Relaxed point defects in W2SeS3 (Pbcm)

Each is one defect in a periodic cell, named by the atoms that it adds and removes. Nearby atoms may have rearranged, and its site needn't be the most stable one. Unless it was free, the lattice is the bulk crystal's, which may come from another functional.

W in place of one Se atom (S48Se15W33, charge -4), loosely relaxed in r2SCAN+rVV10:
96
Lattice="0 0 -12.7967 -11.0844 0 -6.3984 0 12.7175 -6.3984" pbc="T T T"
S -9.219 11.529 -22.381
W -10.189 9.675 -20.814
Se -6.446 11.34 -20.786
Se -10.148 4.735 -20.736
S -7.448 4.56 -19.165
S -9.246 8.082 -19.241
W -7.403 9.621 -19.203
S -9.233 11.174 -19.179
S -3.698 11.171 -19.197
W -9.255 2.914 -19.138
W -10.175 0.231 -17.599
W -6.472 3.037 -17.595
S -10.167 4.449 -17.596
S -4.645 4.617 -17.596
Se -6.461 7.894 -17.597
W -10.145 9.599 -17.597
W -4.591 9.613 -17.596
S -6.459 11.129 -17.597
S -0.957 11.491 -17.594
W -9.255 2.916 -16.052
S -7.374 1.472 -16.006
W -3.677 3.106 -16.001
S -7.448 4.56 -16.025
S -1.833 4.651 -15.988
S -9.246 8.083 -15.952
S -3.65 8.081 -15.994
W -7.402 9.621 -15.991
W -1.819 9.667 -15.965
S -9.234 11.172 -16.013
S -3.699 11.172 -15.996
Se -10.147 4.735 -14.453
S -10.186 1.503 -14.392
S -4.61 1.571 -14.408
W -6.482 3.085 -14.403
W -0.941 3.054 -14.402
Se -4.626 4.811 -14.389
S -6.486 8.117 -14.367
S -0.907 8.115 -14.408
W -4.599 9.613 -14.398
W -10.19 9.674 -14.38
Se -6.445 11.34 -14.407
Se -0.937 11.384 -14.365
S -7.39 1.535 -12.803
S -1.837 1.473 -12.827
W -9.23 3.077 -12.799
W -3.673 3.081 -12.8
S -7.399 4.635 -12.798
S -1.802 4.564 -12.751
S -3.693 8.049 -12.809
W -1.858 9.608 -12.793
S -3.688 11.159 -12.792
S -9.217 11.527 -12.811
S -9.277 8.227 -12.729
W -7.395 9.677 -12.75
Se -10.176 1.371 -11.197
Se -4.618 1.371 -11.197
W -0.879 2.915 -11.197
W -6.48 3.086 -11.196
S -10.156 4.608 -11.197
S -4.608 4.602 -11.198
Se -6.481 7.923 -11.198
Se -0.914 7.876 -11.198
W -4.597 9.605 -11.199
W -10.147 9.896 -11.198
S -0.92 11.123 -11.198
S -6.422 11.199 -11.198
S -9.276 8.227 -9.666
S -7.389 1.534 -9.59
S -1.837 1.473 -9.567
W -9.23 3.078 -9.594
W -3.672 3.082 -9.595
S -7.4 4.635 -9.596
S -1.802 4.564 -9.643
S -3.693 8.048 -9.588
W -1.857 9.607 -9.602
W -7.396 9.677 -9.647
S -3.688 11.157 -9.604
S -10.187 1.503 -8.001
S -4.611 1.571 -7.987
W -6.482 3.085 -7.991
W -0.94 3.054 -7.991
Se -4.626 4.811 -8.006
S -6.487 8.117 -8.03
S -0.908 8.113 -7.987
W -4.599 9.613 -7.999
Se -0.936 11.384 -8.03
S -7.374 1.471 -6.387
S -1.862 1.535 -6.381
W -3.678 3.105 -6.393
S -1.832 4.65 -6.407
S -3.651 8.082 -6.402
W -1.817 9.666 -6.431
Se -4.587 1.373 -4.799
W -0.941 3.094 -4.799
Se -0.828 8.044 -4.799
S -1.862 1.535 -3.217

W in place of one Se atom (S48Se15W33, charge +1, atomic moments summing to 0.9 μB), loosely relaxed in r2SCAN+rVV10:
96
Lattice="0 0 -12.7967 -11.0844 0 -6.3984 0 12.7175 -6.3984" pbc="T T T"
S -9.24 11.133 -22.418
Se -10.182 4.872 -20.817
W -10.144 9.584 -20.795
Se -6.457 11.287 -20.792
W -9.262 3.174 -19.151
S -7.372 4.695 -19.183
S -9.233 8.016 -19.207
W -7.397 9.565 -19.196
S -9.228 11.121 -19.182
S -3.691 11.119 -19.186
W -10.097 1.297 -17.59
W -6.473 3.134 -17.598
S -4.613 4.651 -17.597
S -10.168 4.768 -17.598
Se -6.459 7.841 -17.595
W -10.142 9.557 -17.595
W -4.598 9.557 -17.595
S -6.457 11.085 -17.595
S -0.897 11.101 -17.595
S -7.432 1.578 -16.032
W -3.685 3.125 -15.997
W -9.261 3.178 -16.041
S -7.371 4.696 -16.012
S -1.859 4.689 -16.02
S -9.233 8.015 -15.982
S -3.683 8.014 -15.985
W -7.397 9.565 -15.994
W -1.851 9.575 -15.995
S -9.228 11.121 -16.007
S -3.691 11.119 -16.003
S -10.192 1.609 -14.454
S -4.624 1.6 -14.399
W -6.493 3.126 -14.406
W -0.948 3.149 -14.411
Se -4.627 4.835 -14.388
Se -10.183 4.873 -14.376
S -6.459 8.046 -14.391
S -0.912 8.049 -14.398
W -10.143 9.584 -14.395
W -4.599 9.573 -14.395
Se -6.457 11.287 -14.398
Se -0.922 11.291 -14.388
S -7.399 1.562 -12.814
S -1.789 1.578 -12.804
W -9.231 3.116 -12.813
W -3.67 3.115 -12.795
S -7.395 4.664 -12.792
S -1.852 4.681 -12.801
S -9.229 8.018 -12.809
S -3.689 8.009 -12.805
W -7.398 9.575 -12.792
W -1.856 9.565 -12.795
S -9.24 11.133 -12.771
S -3.689 11.117 -12.787
Se -10.168 1.4 -11.199
Se -4.61 1.391 -11.199
W -6.483 3.102 -11.199
W -0.85 3.141 -11.198
S -10.156 4.634 -11.199
S -4.619 4.63 -11.2
Se -6.464 7.846 -11.197
Se -0.917 7.842 -11.197
W -10.142 9.549 -11.196
W -4.599 9.556 -11.197
S -6.452 11.092 -11.196
S -0.916 11.086 -11.196
S -7.398 1.562 -9.585
S -1.791 1.579 -9.593
W -9.231 3.115 -9.585
W -3.67 3.116 -9.604
S -7.395 4.664 -9.607
S -1.854 4.681 -9.597
S -9.229 8.017 -9.584
S -3.688 8.009 -9.588
W -7.398 9.574 -9.601
W -1.855 9.565 -9.598
S -3.689 11.116 -9.605
S -4.624 1.601 -8
W -6.493 3.127 -7.992
W -0.949 3.15 -7.986
Se -4.627 4.836 -8.01
S -6.459 8.046 -8.001
S -0.912 8.049 -7.994
W -4.599 9.573 -7.998
Se -0.922 11.291 -8.005
S -10.192 1.609 -7.944
S -7.43 1.578 -6.368
S -1.855 1.576 -6.404
W -3.685 3.125 -6.401
S -1.859 4.689 -6.376
S -3.683 8.014 -6.407
W -1.851 9.575 -6.398
Se -4.622 1.408 -4.801
W -0.942 3.119 -4.8
Se -0.92 7.847 -4.798
S -1.854 1.575 -3.197

W in place of one Se atom (S48Se15W33, charge -1, atomic moments summing to 2.6 μB), relaxed in r2SCAN+rVV10:
96
Lattice="0 0 -12.7967 -11.0844 0 -6.3984 0 12.7175 -6.3984" pbc="T T T"
S -9.237 11.14 -22.414
Se -10.175 4.856 -20.811
W -10.138 9.588 -20.788
Se -6.453 11.294 -20.783
W -9.256 3.136 -19.163
S -7.393 4.687 -19.194
S -9.229 8.018 -19.199
W -7.392 9.569 -19.187
S -9.223 11.125 -19.175
S -3.685 11.125 -19.178
W -10.154 1.12 -17.606
W -6.481 3.127 -17.606
S -10.173 4.694 -17.607
S -4.624 4.658 -17.605
Se -6.454 7.842 -17.586
W -10.138 9.562 -17.587
W -4.593 9.561 -17.587
S -6.452 11.09 -17.587
S -0.886 11.108 -17.586
S -7.441 1.578 -16.035
W -9.256 3.138 -16.048
W -3.687 3.131 -16.007
S -7.393 4.687 -16.018
S -1.856 4.687 -16.018
S -9.229 8.02 -15.973
S -3.677 8.019 -15.977
W -7.392 9.57 -15.986
W -1.844 9.58 -15.987
S -9.223 11.127 -15.998
S -3.685 11.125 -15.995
S -10.182 1.609 -14.465
S -4.626 1.606 -14.409
W -6.492 3.132 -14.412
W -0.948 3.14 -14.41
Se -4.628 4.843 -14.402
Se -10.175 4.857 -14.4
S -6.455 8.052 -14.382
S -0.907 8.052 -14.39
W -10.138 9.591 -14.384
W -4.594 9.578 -14.387
Se -6.453 11.295 -14.389
Se -0.915 11.3 -14.381
S -7.402 1.571 -12.823
S -1.802 1.577 -12.795
W -9.235 3.123 -12.813
W -3.68 3.124 -12.804
S -7.4 4.672 -12.801
S -1.853 4.687 -12.804
S -9.223 8.021 -12.803
S -3.684 8.013 -12.797
W -7.395 9.581 -12.784
W -1.85 9.569 -12.787
S -9.239 11.144 -12.755
S -3.682 11.122 -12.78
Se -10.173 1.405 -11.208
Se -4.619 1.404 -11.207
W -6.489 3.112 -11.208
W -0.895 3.128 -11.207
S -10.165 4.642 -11.207
S -4.628 4.64 -11.207
Se -6.459 7.85 -11.189
Se -0.911 7.842 -11.188
W -10.135 9.549 -11.188
W -4.594 9.562 -11.189
S -6.448 11.098 -11.187
S -0.91 11.091 -11.189
S -7.401 1.569 -9.593
S -1.802 1.577 -9.617
W -9.234 3.122 -9.601
W -3.68 3.125 -9.61
S -7.4 4.671 -9.614
S -1.855 4.687 -9.611
S -9.223 8.018 -9.574
S -3.683 8.014 -9.58
W -7.394 9.578 -9.592
W -1.849 9.569 -9.589
S -3.683 11.122 -9.597
S -10.181 1.607 -7.951
S -4.625 1.606 -8.005
W -6.492 3.132 -8.002
W -0.949 3.141 -8.003
Se -4.628 4.843 -8.011
S -6.454 8.05 -7.993
S -0.906 8.054 -7.986
W -4.593 9.578 -7.99
Se -0.916 11.301 -7.995
S -7.439 1.577 -6.38
S -1.857 1.578 -6.415
W -3.687 3.131 -6.406
S -1.855 4.688 -6.394
S -3.677 8.019 -6.399
W -1.844 9.581 -6.39
Se -4.626 1.413 -4.809
W -0.946 3.122 -4.808
Se -0.916 7.847 -4.79
S -1.857 1.577 -3.202

W in place of one Se atom (S48Se15W33, charge -3, atomic moments summing to 0.9 μB), relaxed in r2SCAN+rVV10:
96
Lattice="0 0 -12.7967 -11.0844 0 -6.3984 0 12.7175 -6.3984" pbc="T T T"
S -9.221 11.498 -22.408
W -10.172 9.702 -20.822
Se -6.45 11.346 -20.789
Se -10.141 4.728 -20.736
S -7.442 4.555 -19.166
S -9.254 8.099 -19.245
W -7.407 9.628 -19.205
S -9.231 11.19 -19.177
S -3.722 11.183 -19.197
W -9.248 2.911 -19.132
W -10.209 0.302 -17.603
W -6.465 3.032 -17.595
S -10.16 4.454 -17.596
S -4.639 4.612 -17.596
Se -6.471 7.898 -17.596
W -10.148 9.616 -17.596
W -4.599 9.615 -17.595
S -6.463 11.135 -17.597
S -1.002 11.401 -17.599
W -9.249 2.913 -16.059
S -7.368 1.468 -16.008
W -3.673 3.1 -16.001
S -7.442 4.556 -16.025
S -1.828 4.643 -15.988
S -3.656 8.083 -15.991
W -7.405 9.628 -15.988
W -1.841 9.682 -15.98
S -9.228 11.192 -16.019
S -3.719 11.182 -15.994
S -9.253 8.1 -15.947
Se -10.14 4.728 -14.455
S -10.179 1.499 -14.398
S -4.605 1.565 -14.407
W -6.478 3.078 -14.403
W -0.934 3.05 -14.4
Se -4.621 4.803 -14.388
S -6.488 8.119 -14.367
S -0.901 8.137 -14.415
W -4.603 9.618 -14.395
W -10.167 9.708 -14.373
Se -6.448 11.346 -14.404
Se -0.944 11.387 -14.361
S -7.384 1.528 -12.803
S -1.827 1.469 -12.823
W -9.224 3.068 -12.801
W -3.667 3.074 -12.797
S -7.395 4.627 -12.798
S -1.8 4.564 -12.753
S -3.693 8.052 -12.808
W -1.86 9.613 -12.791
W -7.396 9.677 -12.753
S -3.691 11.163 -12.79
S -9.221 11.484 -12.79
S -9.276 8.222 -12.735
Se -10.172 1.365 -11.197
Se -4.616 1.367 -11.197
W -0.875 2.923 -11.197
W -6.477 3.079 -11.196
S -10.15 4.599 -11.197
S -4.604 4.596 -11.198
Se -6.483 7.922 -11.196
Se -0.913 7.886 -11.196
W -4.598 9.606 -11.198
W -10.158 9.873 -11.198
S -0.925 11.135 -11.197
S -6.422 11.196 -11.198
S -9.277 8.22 -9.661
S -7.385 1.527 -9.591
S -1.827 1.469 -9.572
W -9.225 3.068 -9.593
W -3.666 3.073 -9.599
S -7.396 4.627 -9.595
S -1.799 4.564 -9.641
S -3.691 8.053 -9.587
W -1.858 9.615 -9.602
W -7.4 9.679 -9.643
S -3.691 11.162 -9.607
S -10.18 1.498 -7.996
S -4.606 1.565 -7.988
W -6.479 3.077 -7.991
W -0.934 3.051 -7.994
Se -4.622 4.801 -8.008
S -6.489 8.12 -8.029
S -0.899 8.142 -7.975
W -4.603 9.618 -8.001
Se -0.943 11.39 -8.032
S -7.368 1.466 -6.385
S -1.856 1.532 -6.384
W -3.673 3.099 -6.394
S -1.827 4.642 -6.408
S -3.656 8.085 -6.403
W -1.843 9.688 -6.411
Se -4.582 1.368 -4.799
W -0.936 3.088 -4.799
Se -0.846 8.035 -4.799
S -1.856 1.533 -3.214

One S vacancy (S95Se32W64, charge -2), relaxed in r2SCAN+rVV10:
191
Lattice="11.0844 -12.7175 0 11.0844 12.7175 0 11.0844 0 12.7967" pbc="T T T"
S 9.252 -8.015 0.009
S 14.788 -7.879 0.032
W 3.69 -3.188 0.002
W 9.234 -3.18 0.002
W 14.775 -3.181 0.001
S 1.859 -1.631 0.009
S 7.398 -1.624 0.011
S 12.942 -1.625 0.009
S 18.485 -1.627 0.008
W 7.35 3.192 0.026
W 12.931 3.164 0.002
W 18.497 3.155 0
S 9.203 4.726 0.01
S 14.771 4.715 0.012
W 9.234 9.535 0.002
Se 12.127 -11.233 1.538
W 10.174 -9.562 1.593
S 12.04 -8.038 1.554
Se 10.172 -4.906 1.601
Se 15.714 -4.902 1.602
W 6.488 -3.189 1.601
W 12.032 -3.188 1.6
W 17.575 -3.187 1.602
S 4.627 -1.661 1.599
S 10.172 -1.658 1.601
S 15.714 -1.657 1.6
S 21.259 -1.658 1.6
Se 11.983 1.446 1.597
Se 17.551 1.439 1.601
Se 6.333 1.492 1.575
W 10.121 3.161 1.595
W 15.683 3.153 1.6
W 4.554 3.295 1.626
S 6.457 4.738 1.618
S 11.988 4.686 1.597
S 17.554 4.674 1.6
Se 10.17 7.811 1.602
Se 15.714 7.809 1.602
W 12.033 9.526 1.601
S 14.777 -11.065 3.16
W 12.969 -9.515 3.211
S 14.77 -7.929 3.24
S 7.399 -4.736 3.208
S 12.942 -4.735 3.208
S 18.484 -4.736 3.21
W 9.232 -3.181 3.2
W 14.776 -3.18 3.201
W 20.319 -3.181 3.201
S 7.398 -1.625 3.191
S 12.941 -1.627 3.192
S 18.486 -1.626 3.193
S 9.2 1.612 3.194
S 14.768 1.609 3.208
S 20.345 1.603 3.201
W 7.374 3.183 3.195
W 12.931 3.164 3.194
W 18.498 3.155 3.2
S 9.217 4.724 3.188
S 14.772 4.713 3.19
S 20.333 4.712 3.182
S 12.942 7.979 3.209
W 14.776 9.534 3.2
S 12.943 11.091 3.19
W 15.672 -9.522 4.807
Se 11.989 -7.818 4.806
Se 17.54 -7.82 4.809
S 10.172 -4.705 4.798
S 15.716 -4.703 4.801
S 21.257 -4.704 4.8
W 12.032 -3.174 4.801
W 17.576 -3.172 4.801
W 23.119 -3.174 4.799
Se 10.17 -1.458 4.799
Se 15.714 -1.457 4.802
Se 21.257 -1.458 4.8
S 11.989 1.645 4.793
S 17.544 1.638 4.8
S 6.442 1.656 4.793
S 23.094 1.658 4.784
W 10.126 3.171 4.788
W 15.679 3.167 4.8
W 21.222 3.17 4.804
Se 11.991 4.885 4.789
Se 17.547 4.876 4.797
S 15.715 8.012 4.8
W 17.574 9.544 4.799
Se 15.712 11.262 4.797
W 18.473 -9.55 6.4
S 14.762 -7.99 6.424
S 20.307 -7.998 6.401
S 12.942 -4.737 6.391
S 18.484 -4.736 6.392
W 9.233 -3.183 6.399
W 14.776 -3.181 6.401
W 20.318 -3.181 6.4
S 7.4 -1.627 6.407
S 12.942 -1.627 6.409
S 18.485 -1.625 6.409
S 24.026 -1.627 6.407
S 9.223 1.613 6.385
S 14.762 1.612 6.398
S 20.309 1.609 6.398
S 25.845 1.617 6.385
W 12.929 3.169 6.391
W 18.469 3.159 6.404
W 24.01 3.172 6.404
S 14.769 4.718 6.403
S 20.304 4.712 6.415
S 12.943 7.981 6.391
S 18.483 7.98 6.391
W 14.777 9.536 6.398
Se 17.538 -11.272 7.999
W 15.673 -9.56 8.003
S 17.539 -8.035 8.006
Se 15.714 -4.904 8.001
Se 21.255 -4.905 8.001
W 12.033 -3.19 8
W 17.575 -3.188 8
W 23.117 -3.189 8
S 10.172 -1.66 8
S 15.714 -1.658 8.001
S 21.257 -1.658 8
S 26.799 -1.659 7.999
Se 17.524 1.446 8.018
Se 23.071 1.447 8.003
Se 12 1.455 7.996
W 10.136 3.16 7.991
W 15.661 3.162 8.01
W 21.205 3.155 8.016
S 11.985 4.705 7.979
S 17.528 4.681 8.005
S 23.067 4.686 8.009
Se 15.714 7.811 7.998
Se 21.255 7.81 7.999
W 17.575 9.529 7.999
S 20.329 -11.111 9.606
W 18.488 -9.558 9.599
S 20.323 -8.004 9.597
S 12.942 -4.74 9.606
S 18.483 -4.735 9.609
S 24.025 -4.738 9.608
W 14.773 -3.181 9.601
W 20.317 -3.181 9.6
W 25.858 -3.183 9.598
S 12.94 -1.627 9.591
S 18.483 -1.625 9.592
S 24.026 -1.626 9.591
S 20.28 1.61 9.627
S 25.848 1.61 9.61
W 12.939 3.194 9.575
W 18.448 3.175 9.612
W 24.011 3.164 9.605
S 20.288 4.721 9.601
S 25.851 4.715 9.598
S 14.764 4.766 9.57
S 18.483 7.979 9.607
W 20.318 9.534 9.599
S 18.485 11.089 9.591
S 14.731 1.61 9.658
W 21.249 -9.552 11.196
Se 17.551 -7.842 11.204
Se 23.093 -7.817 11.21
S 15.715 -4.706 11.198
S 21.256 -4.704 11.199
S 26.798 -4.705 11.199
W 17.572 -3.172 11.2
W 23.117 -3.174 11.198
W 28.66 -3.175 11.198
Se 15.708 -1.456 11.205
Se 21.255 -1.457 11.199
Se 26.798 -1.46 11.197
S 12.079 1.643 11.19
S 23.065 1.644 11.204
S 28.631 1.638 11.199
S 17.406 1.707 11.238
W 15.515 3.244 11.21
W 21.201 3.174 11.205
W 26.765 3.167 11.202
Se 17.49 4.899 11.2
Se 23.069 4.884 11.203
S 21.256 8.01 11.199
W 23.118 9.54 11.197
Se 21.258 11.258 11.198
W 24.177 -9.526 12.707
S 18.484 -4.735 12.79
S 24.026 -4.737 12.79
S 20.263 1.624 12.794
S 25.851 1.608 12.792
S 31.43 1.604 12.792
S 18.483 7.981 12.79
S 24.024 7.976 12.79

One W vacancy (S96Se32W63, charge -5, atomic moments summing to 0.9 μB), relaxed in r2SCAN+rVV10:
191
Lattice="11.0844 -12.7175 0 11.0844 12.7175 0 11.0844 0 12.7967" pbc="T T T"
S 9.257 -8.011 0.016
S 14.833 -8.012 0.006
W 3.684 -3.165 0
W 9.232 -3.186 0.001
W 14.768 -3.194 0
S 1.854 -1.607 0.012
S 7.402 -1.624 0.009
S 12.938 -1.638 0.007
S 18.48 -1.624 0.009
W 7.43 3.179 -0.001
W 12.947 3.179 -0.001
W 18.485 3.179 -0.001
S 9.254 4.74 0.008
S 14.78 4.732 0.008
S 11.964 -8.153 1.582
Se 10.173 -4.923 1.599
Se 15.712 -4.921 1.594
W 6.491 -3.186 1.597
W 12.034 -3.203 1.598
W 17.572 -3.193 1.597
S 10.175 -1.67 1.599
S 15.709 -1.668 1.597
S 4.631 -1.65 1.6
S 21.255 -1.647 1.599
Se 6.487 1.454 1.591
Se 12.011 1.455 1.595
Se 17.542 1.46 1.603
W 4.643 3.177 1.565
W 10.155 3.171 1.592
W 15.68 3.171 1.605
S 6.495 4.709 1.594
S 12.01 4.704 1.595
S 17.542 4.697 1.606
Se 10.173 7.823 1.597
Se 15.709 7.823 1.596
W 12.032 9.544 1.602
Se 11.923 -11.306 1.687
W 10.101 -9.566 1.675
S 14.72 -8.013 3.139
S 14.736 -11.078 3.158
W 12.868 -9.564 3.226
S 7.394 -4.737 3.206
S 12.939 -4.749 3.208
S 18.483 -4.735 3.207
W 9.229 -3.189 3.196
W 14.772 -3.19 3.195
W 20.311 -3.174 3.195
S 7.4 -1.628 3.19
S 12.94 -1.636 3.186
S 18.477 -1.626 3.187
S 9.237 1.62 3.192
S 14.77 1.626 3.216
W 7.412 3.178 3.184
W 12.938 3.179 3.194
W 18.451 3.177 3.235
S 9.236 4.737 3.174
S 14.771 4.732 3.197
S 20.276 4.731 3.238
S 12.939 7.989 3.204
W 14.77 9.543 3.198
S 12.94 11.106 3.19
S 20.264 1.607 3.264
W 15.652 -9.534 4.766
Se 11.962 -7.825 4.819
Se 17.512 -7.819 4.766
S 10.171 -4.705 4.799
S 15.714 -4.704 4.8
S 21.257 -4.694 4.796
W 12.034 -3.178 4.797
W 17.576 -3.173 4.799
W 23.12 -3.166 4.795
Se 10.171 -1.463 4.794
Se 15.71 -1.462 4.793
Se 21.255 -1.451 4.797
S 23.044 1.644 4.839
S 6.434 1.658 4.769
S 11.989 1.654 4.786
S 17.514 1.655 4.83
W 10.131 3.187 4.776
W 15.662 3.187 4.819
W 21.183 3.177 4.842
Se 11.991 4.902 4.783
Se 17.519 4.899 4.829
S 15.711 8.02 4.796
W 17.576 9.545 4.8
Se 15.712 11.263 4.798
W 18.455 -9.536 6.365
S 14.749 -7.987 6.383
S 20.284 -7.975 6.365
S 12.939 -4.735 6.394
S 18.482 -4.735 6.391
W 9.229 -3.18 6.398
W 14.769 -3.18 6.398
W 20.314 -3.18 6.398
S 7.398 -1.624 6.405
S 12.939 -1.625 6.402
S 18.482 -1.624 6.405
S 24.022 -1.625 6.409
S 9.202 1.624 6.355
S 14.75 1.628 6.412
S 20.284 1.616 6.431
S 25.835 1.625 6.368
W 12.911 3.18 6.381
W 18.455 3.177 6.43
W 23.996 3.179 6.414
S 14.75 4.734 6.428
S 20.286 4.734 6.441
S 12.938 7.983 6.387
S 18.483 7.982 6.391
W 14.769 9.538 6.398
Se 17.518 -11.258 7.967
W 15.662 -9.546 7.976
S 17.514 -8.014 7.966
Se 15.71 -4.897 8.003
Se 21.255 -4.908 7.999
W 12.035 -3.181 7.999
W 17.576 -3.186 7.997
W 23.12 -3.193 8.002
S 10.171 -1.654 7.997
S 15.714 -1.655 7.996
S 21.257 -1.665 8
S 26.796 -1.662 8
Se 11.962 1.466 7.975
Se 17.512 1.46 8.029
Se 23.075 1.456 8.012
W 10.098 3.181 7.953
W 15.652 3.175 8.03
W 21.215 3.171 8.019
S 11.96 4.714 7.957
S 17.518 4.7 8.026
S 23.073 4.705 8.009
Se 15.712 7.812 7.998
Se 21.256 7.821 8.002
W 17.576 9.531 7.996
S 20.264 -7.966 9.532
S 20.275 -11.09 9.557
W 18.451 -9.536 9.56
S 12.94 -4.723 9.61
S 18.477 -4.733 9.609
S 24.024 -4.748 9.606
W 14.772 -3.169 9.602
W 20.311 -3.185 9.601
W 25.854 -3.184 9.598
S 12.939 -1.61 9.589
S 18.483 -1.624 9.589
S 24.024 -1.631 9.592
S 20.32 1.622 9.622
S 25.855 1.626 9.598
W 12.867 3.204 9.569
W 18.496 3.181 9.611
W 24.022 3.18 9.602
S 14.736 4.718 9.638
S 20.321 4.738 9.604
S 25.855 4.733 9.579
S 18.484 7.986 9.606
W 20.313 9.547 9.6
S 18.478 11.095 9.59
S 14.72 1.654 9.657
W 21.185 -9.511 11.12
Se 23.008 -7.773 11.109
Se 17.543 -7.819 11.193
S 15.709 -4.691 11.199
S 21.255 -4.712 11.197
S 26.8 -4.71 11.196
W 17.572 -3.166 11.199
W 23.117 -3.185 11.194
W 28.66 -3.174 11.199
Se 21.257 -1.464 11.199
Se 26.793 -1.465 11.2
Se 15.712 -1.438 11.202
S 17.579 1.649 11.202
S 23.095 1.654 11.201
S 28.626 1.661 11.189
S 11.963 1.792 11.212
W 15.728 3.181 11.231
W 21.239 3.187 11.203
W 26.764 3.187 11.191
Se 17.571 4.904 11.204
Se 23.096 4.904 11.2
S 21.26 8.028 11.197
W 23.119 9.561 11.198
Se 21.258 11.281 11.197
S 24.023 -4.752 12.784
S 18.48 -4.735 12.787
S 20.338 1.618 12.788
S 25.864 1.626 12.788
S 14.832 1.653 12.79
S 31.425 1.651 12.779
S 18.486 7.982 12.788
S 24.022 7.996 12.789
W 20.316 9.544 12.795
